Relaxed surfaces of Ti2O2Ag3C (R-3m)

Miller indices refer to the conventional cell with roughly a = 3.0 Å, c = 38.5 Å. A slab's termination, or an adsorbate's site, needn't be the most stable one. Unless it was free, the lattice is the bulk crystal's, which may come from another functional.

A (0001) slab (3 Ag, 1 C, 2 O and 2 Ti atoms), relaxed in PBEsol with the first 3 atoms held:
8
Lattice="2.9514 0 0 -1.4757 2.556 0 0 0 26.0236" pbc="T T F"
Ti 0 0 10.915
O 1.476 0.852 11.977
Ag 0 1.704 14.184
O 0 0 7.424
Ti 1.476 0.852 8.36
C 0 1.704 9.671
Ag 0 0 16.431
Ag 1.476 0.852 18.701
